Relaxed structures from a DFT study of the etch step (*O)2SiF2 + CH2F2(g) → (*O)SiF3 + *OCH2F (CH2F2 breaking the Si-O back bond; once the site has reacted with 1 HF) on amorphous SiO2 with 4.1 OH per nm²

They can include metastable forms, forms that only their symmetry keeps from distorting, and reference structures, such as a clean host or a free molecule. Many lattices were held, and may come from another functional. Learned potentials proposed many of the starting structures, and made any amorphous part.

A slab (1 C, 4 F, 14 H, 59 O and 29 Si atoms), relaxed in r2SCAN+rVV10 with the first 34 atoms held:
107
Lattice="12.0481 0 0 -0.1842 12.0409 0 0 0 25" pbc="T T F"
H 6.495 8.504 6
H 1.397 2.37 6.221
H 5.891 4.253 6.189
H 11.44 11.547 6.236
O 0.269 11.59 6.618
O 0.771 2.226 6.933
O 8.161 3.645 7.092
H 10.634 4.226 7.212
Si 6.606 3.958 7.436
Si 6.571 8.685 7.449
Si 0.771 0.764 7.654
O 7.192 10.182 7.744
H 2.94 4.14 7.884
Si 9.444 3.98 8.027
O 5.941 2.668 8.148
O 7.549 7.546 8.092
O 5.076 8.57 8.086
O 2.237 0.405 8.21
O 6.488 5.182 8.481
O 9.145 0.083 8.704
O 11.695 0.874 8.784
O 9.067 5.368 8.81
O 3.884 10.753 8.875
O 9.703 2.679 8.951
Si 7.654 6.183 8.968
Si 7.948 10.878 9
Si 3.326 0.06 9.346
Si 10.2 1.178 9.301
Si 4.285 9.267 9.312
O 8.806 9.659 9.647
O 2.968 8.441 9.835
O 6.863 11.426 10.101
O 5.329 9.28 10.562
O 2.308 11.819 10.685
Si 2.953 4.263 9.348
O 2.958 5.863 9.48
Si 5.349 2.518 9.648
O 4.479 1.151 9.66
O 4.326 3.71 10.001
O 1.727 3.56 10.18
O 7.359 6.472 10.531
Si 2.869 7.014 10.579
O 6.598 2.648 10.664
O 10.258 1.031 10.905
Si 9.274 9.542 11.196
O 1.459 6.788 11.348
O 10.828 9.902 11.378
O 4.184 7.012 11.544
Si 1.291 3.231 11.72
Si 7.151 11.549 11.713
O 11.726 3.057 11.775
O 9.009 8.064 11.764
O 9.051 3.137 11.905
Si 4.987 8.392 11.905
Si 10.379 2.194 12.032
Si 7.514 2.568 12.001
Si 7.695 7.141 11.955
O 8.399 10.591 12.055
Si 2.069 0.26 12.16
O 7.723 0.98 12.21
O 2.035 1.882 12.25
O 0.384 11.754 12.349
O 6.433 8.018 12.507
O 1.7 4.509 12.66
Si 11.644 10.389 12.677
O 5.96 11.143 12.748
Si 1.222 6.06 12.779
O 3.972 9.203 12.861
O 8.03 6.068 13.101
O 0.578 9.173 13.076
O 6.741 3.264 13.226
O 11.745 6.116 13.345
O 2.821 11.588 13.282
O 10.438 1.48 13.478
O 2.045 7.015 13.828
H 7.251 3.8 13.861
O 10.661 10.842 13.897
Si 3.42 10.238 13.969
F 4.212 2.313 14.274
Si 1.278 8.384 14.317
Si 6.041 11.247 14.384
Si 10.751 0.3 14.525
Si 8.24 6.271 14.703
O 6.288 0.767 14.863
Si 11.312 6.504 14.888
O 2.34 9.45 14.907
O 4.643 10.654 14.932
O 9.744 6.808 14.951
O 7.259 10.4 15.015
H 8.081 10.889 15.216
O 0.046 0.752 15.307
O 8.019 4.759 15.277
O 0.105 7.857 15.308
H 7.254 8.224 15.297
Si 5.208 1.828 15.378
O 7.185 7.264 15.407
O 9.463 0.157 15.551
O 11.596 5.284 15.914
H 9.239 2.171 15.976
F 5.952 3.057 16.023
H 7.457 4.637 16.047
H 0.45 5.001 16.079
H 0.222 0.376 16.173
C 9.131 1.182 16.437
F 4.337 1.213 16.534
H 8.118 1.007 16.803
F 9.987 1.131 17.522
